Relaxed structures: amorphous Co48Fe38P14

A learned potential made each cell by melting and quenching, and DFT then relaxed it at 0 K.

A cell of the glass, with its volume free (Co48Fe38P14), relaxed in r2SCAN:
100
Lattice="10.4478 0 0 0 10.4478 0 0 0 10.4478" pbc="T T T"
Co 4.989 7.053 0.023
Co 3.135 2.553 0.153
Co 9.867 3.599 0.189
Co 5.438 9.334 0.152
Fe 2.999 5.872 0.292
Co 8.068 9.485 0.592
Fe 0.972 7.955 0.695
P 1.555 4.062 0.783
Co 8.41 1.638 0.933
Fe 4.035 0.536 0.982
Co 6.439 5.138 1.108
Fe 7.021 7.414 1.215
Fe 0.724 1.735 1.273
Fe 5.597 2.654 1.299
Fe 9.777 5.708 1.27
Co 3.251 8.357 1.337
P 1.822 10.166 1.705
Co 8.134 3.796 1.943
Co 9.427 7.885 1.948
Co 6.779 0.264 2.033
Co 3.685 4.127 2.188
Co 4.657 6.324 2.249
Fe 9.627 10.226 2.161
Fe 5.246 8.845 2.458
Fe 2.129 6.004 2.578
Co 2.803 1.941 2.733
P 9.408 2.151 2.944
Fe 0.474 3.871 2.852
P 4.937 0.923 2.997
Fe 7.936 6.106 2.953
Co 1.358 8.345 2.999
Co 7.59 8.733 3.234
Co 6.001 4.367 3.259
Fe 6.958 2.192 3.507
Fe 0.893 0.677 3.627
Co 10.297 6.182 3.56
Co 3.241 10.056 3.593
Co 3.564 7.755 3.913
Co 8.549 0.512 4.192
Fe 5.965 7.198 4.157
Fe 9.834 8.757 4.199
Co 8.681 4.15 4.258
Fe 4.44 2.656 4.371
Fe 2.196 3.598 4.562
Fe 4.23 5.268 4.616
Co 5.932 10.163 4.559
Co 2.024 6.234 4.919
P 6.975 5.334 4.978
Fe 10.315 2.376 5.122
Co 8.493 6.86 5.343
Co 1.75 8.875 5.306
P 0.143 0.09 5.64
Fe 2.41 1.136 5.556
P 0.198 7.097 5.585
Co 7.836 9.184 5.648
P 6.994 1.333 5.695
Co 6.249 3.439 5.693
Fe 0.001 4.782 5.743
Fe 4.075 9.786 6.032
P 5.838 8.307 6.109
Co 3.701 7.373 6.285
Co 4.951 1.432 6.637
P 2.322 4.881 6.623
Co 8.825 0.763 6.717
Fe 5.766 6.009 6.678
Co 3.974 3.531 6.757
Co 9.971 8.763 6.784
Co 1.375 2.86 6.9
Co 8.058 4.726 7.008
P 9.28 2.89 7.103
Fe 1.583 6.805 7.457
Co 7.587 7.72 7.496
Fe 6.483 10.192 7.532
Fe 2.334 9.372 7.583
Fe 9.598 6.571 7.731
Co 0.604 0.5 7.827
Co 7.126 2.282 7.763
P 5.915 4.131 7.94
Co 2.95 1.5 7.983
Co 0.042 4.334 8.203
Co 5.097 8.105 8.199
Fe 3.986 5.918 8.332
Fe 8.701 9.741 8.582
Co 2.51 4.121 8.812
Fe 4.356 10.329 8.81
Fe 0.503 8.51 8.886
Co 9.155 1.72 9.134
Fe 4.967 2.306 9.102
Fe 6.777 5.993 9.135
Fe 1.052 2.251 9.358
Co 2.9 7.908 9.39
P 8.919 5.229 9.515
P 6.949 8.351 9.457
Co 0.847 5.967 9.787
Fe 6.737 0.795 9.85
Fe 7.358 3.463 9.942
Co 2.167 10.355 9.907
Fe 9.061 7.49 9.983
Co 4.841 4.456 10.1
Co 10.245 10.404 10.274

A cell of the glass, with its volume free (Co48Fe38P14), relaxed in r2SCAN:
100
Lattice="10.4663 0 0 0 10.4663 0 0 0 10.4663" pbc="T T T"
Co 1.264 8.37 0.141
Fe 5.241 8.947 0.13
Co 9.622 10.308 0.14
Co 6.767 3.078 0.17
Co 3.771 4.349 0.182
Co 8.408 6.366 0.344
Co 6.372 0.642 0.409
Fe 0.439 2.509 0.706
Co 2.232 6.15 0.761
P 2.805 2.256 0.858
Co 7.723 8.8 0.917
P 9.833 7.836 1.024
Co 3.949 0.326 1.332
Co 6.24 7.046 1.615
Fe 3.56 7.973 1.559
P 9.003 3.2 1.744
Fe 10.344 5.242 1.663
P 7.973 0.333 1.822
Fe 7.189 4.777 1.805
P 1.808 9.668 1.826
Fe 4.823 2.775 2.111
Fe 4.561 5.511 2.09
Co 2.313 4.008 2.195
Fe 5.808 9.641 2.371
Co 0.979 7.613 2.576
Fe 9.934 1.123 2.666
Fe 2.04 1.348 2.737
Co 7.222 2.384 2.758
Fe 8.78 6.722 2.819
Co 9.343 9.238 2.754
P 2.47 6.066 3.081
Co 0.39 3.276 3.29
P 4.305 0.797 3.4
Co 4.99 7.763 3.54
Co 3.191 9.28 3.603
Fe 8.811 4.455 3.738
P 5.338 4.066 3.863
Fe 7.429 8.347 3.935
Co 0.901 9.763 3.865
Co 7.535 0.362 4.037
Co 6.623 5.887 3.955
Fe 0.351 5.616 4.28
Fe 2.887 3.003 4.445
Co 4.121 5.991 4.622
Co 9.071 2.223 4.666
Co 9.933 7.928 4.739
Co 5.361 1.976 4.787
Fe 5.542 9.856 4.812
Fe 0.852 1.407 4.893
Fe 1.814 7.49 5
Fe 7.189 3.575 5.163
Fe 9.427 10.275 5.241
Co 3.118 0.523 5.329
Fe 8.344 6.428 5.577
Co 0.718 3.576 5.729
Fe 5.884 7.365 5.722
Fe 3.724 8.552 5.939
Co 4.469 4.076 5.994
Co 2.416 5.469 6.041
Co 1.144 9.547 6.189
Co 9.113 4.348 6.275
Co 7.382 1.013 6.372
Fe 7.625 9.063 6.368
P 5.981 2.716 6.832
Fe 9.461 2.054 6.94
Co 6.625 5.143 6.899
Fe 0.344 5.851 6.945
Co 5.329 10.387 7.017
P 2.475 3.549 7.096
Fe 9.912 8.031 7.11
Co 1.396 1.401 7.173
Fe 3.904 1.796 7.195
Co 4.403 6.194 7.292
Co 7.108 7.307 7.724
Co 2.96 10.046 7.703
Fe 2.191 7.508 7.784
Co 9.309 10.343 7.791
Fe 7.732 3.469 8.191
Fe 4.981 8.371 8.155
Fe 8.761 5.765 8.292
Fe 0.109 3.659 8.433
Fe 4.833 3.952 8.526
Co 0.838 9.488 8.597
Co 6.301 1.588 8.674
Co 2.506 5.221 8.663
Fe 7.202 9.838 8.894
P 0.308 1.269 9.11
Fe 2.357 2.629 9.179
Co 4.418 0.204 9.293
Co 9.173 8.245 9.318
Co 0.272 6.344 9.441
Co 8.598 1.698 9.511
P 3.141 8.762 9.631
Fe 6.508 5.239 9.697
Fe 4.343 6.538 9.83
P 6.773 7.532 9.83
Co 4.668 2.234 10.184
Co 9.017 4.175 10.19
P 1.18 4.461 10.315
Co 1.837 0.386 10.443

A cell of the glass, with its volume free (Co48Fe38P14), relaxed in r2SCAN:
100
Lattice="10.4507 0 0 0 10.4507 0 0 0 10.4507" pbc="T T T"
Co 0.504 6.076 0.196
Co 3.025 6.665 0.195
Fe 2.376 4.308 0.338
Co 4.961 8.402 0.291
Co 7.217 9.898 0.289
Co 5.561 5.83 0.387
Co 3.625 0.216 0.587
P 4.528 3.605 0.604
Co 10.251 1.748 0.738
Co 1.135 8.341 0.818
Co 5.634 1.545 0.94
P 9.833 10.09 1.071
Fe 9.083 4.112 1.187
Co 7.092 7.641 1.326
Co 7.882 1.544 1.777
P 1.278 2.847 1.838
Fe 9.532 6.819 1.93
Fe 1.661 0.283 1.954
Co 3.445 2.294 2.038
Co 3.143 8.799 2.019
Fe 7.173 5.496 2.173
Fe 5.783 9.699 2.171
Co 0.658 4.89 2.304
Fe 4.784 6.984 2.315
Fe 3.515 4.908 2.43
Co 1.991 6.755 2.375
Fe 5.642 3.709 2.476
Co 8.308 9.27 2.479
Fe 9.974 0.652 3.106
Fe 9.809 2.922 3.226
Fe 0.427 8.705 3.157
Fe 5.785 1.518 3.337
P 7.597 3.367 3.382
Co 3.509 0.351 3.683
Fe 9.014 5.183 3.724
Co 6.615 7.693 3.716
Co 1.616 1.915 3.797
P 4.489 8.723 3.861
Co 5.387 5.422 4.127
P 8.896 7.525 4.121
Fe 0.575 6.441 4.197
Fe 3.666 3.243 4.342
Co 7.946 1.405 4.458
Co 3.059 5.761 4.641
Fe 2.394 8.129 4.664
Co 9.176 9.697 4.707
Co 0.889 4.092 4.754
Co 5.89 10.044 4.864
Co 1.186 10.244 4.9
Co 6.086 3.338 5.201
P 4.651 1.375 5.356
Co 10.251 1.782 5.419
Fe 8.565 3.568 5.593
Fe 4.988 7.513 5.685
Co 7.77 8.121 5.876
Fe 7.015 5.568 6.026
Co 9.44 5.823 6.01
Fe 2.137 1.672 6.143
Fe 0.116 8.11 6.073
Fe 3.607 9.845 6.126
P 7.6 10.392 6.125
P 2.544 4.133 6.331
Co 1.393 6.064 6.428
Fe 4.625 5.205 6.605
Co 9.781 0.042 6.835
Co 4.231 2.776 6.938
Fe 0.314 3.664 6.998
Co 2.979 7.614 7.006
Fe 5.734 0.791 7.321
Fe 8.344 1.838 7.279
Co 1.575 9.649 7.327
P 6.467 7.463 7.404
Fe 6.399 3.362 7.632
Co 4.968 9.004 7.946
Co 8.74 7.105 8
Fe 8.581 4.349 8.077
Co 7.597 9.539 8.14
P 10.403 5.69 8.244
Co 3.104 0.61 8.343
Fe 0.54 1.553 8.336
P 9.923 8.994 8.301
Co 2.403 3.075 8.403
Co 6.582 5.531 8.503
Fe 2.229 5.425 8.581
Fe 4.479 6.814 8.723
Co 1.09 7.594 8.759
Co 4.394 4.465 9.033
Fe 4.652 2.135 9.25
Fe 7.007 1.44 9.341
Co 9.19 0.362 9.417
Fe 3.003 8.85 9.433
Co 6.836 7.745 9.542
Co 0.249 3.884 9.602
P 5.326 10.327 9.617
P 8.891 2.615 9.711
Co 1.111 10.217 9.877
Co 2.111 1.915 10.315
Fe 6.809 3.729 10.333
Fe 8.261 5.957 10.274
Fe 9.218 8.292 10.346

A cell of the glass, with its volume free (Co48Fe38P14), relaxed in r2SCAN:
100
Lattice="10.4364 0 0 0 10.4364 0 0 0 10.4364" pbc="T T T"
Co 0.429 2.757 0.032
Co 3.221 5.505 0.033
Fe 3.806 7.976 0.199
Fe 8.43 9.591 0.308
P 6.514 4.168 0.377
Co 6.25 1.789 0.456
Fe 10.003 7.612 0.519
Co 5.558 6.25 0.597
P 7.307 7.645 0.593
P 4.164 1.062 0.673
Fe 4.38 3.576 0.895
Co 8.905 1.595 0.962
Fe 8.231 5.616 0.962
Fe 5.589 9.617 1.063
Co 2.551 2.256 1.589
Co 1.938 7.169 1.568
Co 2.828 9.884 1.592
Fe 0.62 0.909 1.691
Co 1.758 4.472 1.846
P 7.23 0.577 2.011
Co 9.816 3.685 2.026
P 3.766 5.775 2.143
P 0.728 8.982 2.241
Fe 7.46 2.961 2.32
Co 10.403 6.115 2.327
Co 8.545 7.847 2.461
Co 4.346 7.994 2.466
Co 5.87 4.599 2.641
Co 9.198 10.124 2.641
Fe 4.991 1.658 2.833
Fe 6.375 6.955 2.777
Fe 8.327 5.52 3.333
Co 6.503 9.443 3.426
Co 3.618 3.792 3.491
Co 2.137 0.563 3.605
P 4.176 9.911 3.601
Co 1.462 2.819 3.652
Co 9.837 1.81 3.836
Fe 2.367 8.17 3.814
Fe 10.424 4.57 4.144
Co 2 5.803 4.158
Co 4.439 6.097 4.208
Fe 7.554 1.086 4.259
Fe 10.071 7.17 4.441
Co 8.162 3.458 4.524
P 8.632 9.211 4.519
Fe 0.422 9.649 4.614
Fe 5.826 2.897 4.666
P 6.441 5.271 4.745
Co 7.435 7.436 4.888
Fe 5.097 8.254 4.936
Fe 3.461 2.077 5.162
Fe 5.269 0.475 5.483
Fe 1.236 1.354 5.7
Fe 2.916 9.626 5.686
Co 1.884 3.966 5.787
Co 8.583 5.592 5.787
Fe 4.249 4.468 5.964
Co 7.151 9.666 6.018
Fe 9.379 0.536 6.128
Fe 9.892 3.287 6.102
Co 1.262 7.839 6.103
Fe 3.356 6.914 6.172
Co 0.38 5.709 6.333
Co 7.345 1.728 6.56
Co 5.759 6.372 6.556
Co 9.3 8.198 6.639
Fe 6.943 4.111 6.746
Co 5.077 2.429 6.996
Co 4.876 8.943 7.17
Fe 3.265 0.701 7.433
P 7.006 7.944 7.382
Fe 0.863 9.902 7.385
P 2.941 3.131 7.533
Co 1.027 1.914 7.967
Co 2.495 5.498 7.971
Co 2.642 8.423 8.028
Fe 5.942 0.43 8.124
Fe 9.083 2.469 8.11
Co 8.896 5.158 8.089
Co 8.167 9.903 8.21
Co 0.488 4.188 8.285
Co 0.331 6.957 8.309
Fe 4.672 4.471 8.625
Fe 4.484 6.976 8.571
Fe 6.679 3.026 8.808
Fe 6.733 5.77 8.861
P 9.955 8.914 8.961
Co 8.395 7.416 9.063
Co 4.334 2.079 9.204
Co 6.136 8.538 9.406
Fe 3.983 9.905 9.413
Fe 10.171 0.656 9.502
P 7.844 1.176 9.474
Co 2.421 3.478 9.694
P 1.966 6.984 9.668
Co 2.111 0.972 9.95
Co 8.771 3.802 10.097
Co 1.418 9.109 10.139
Fe 0.348 5.273 10.419
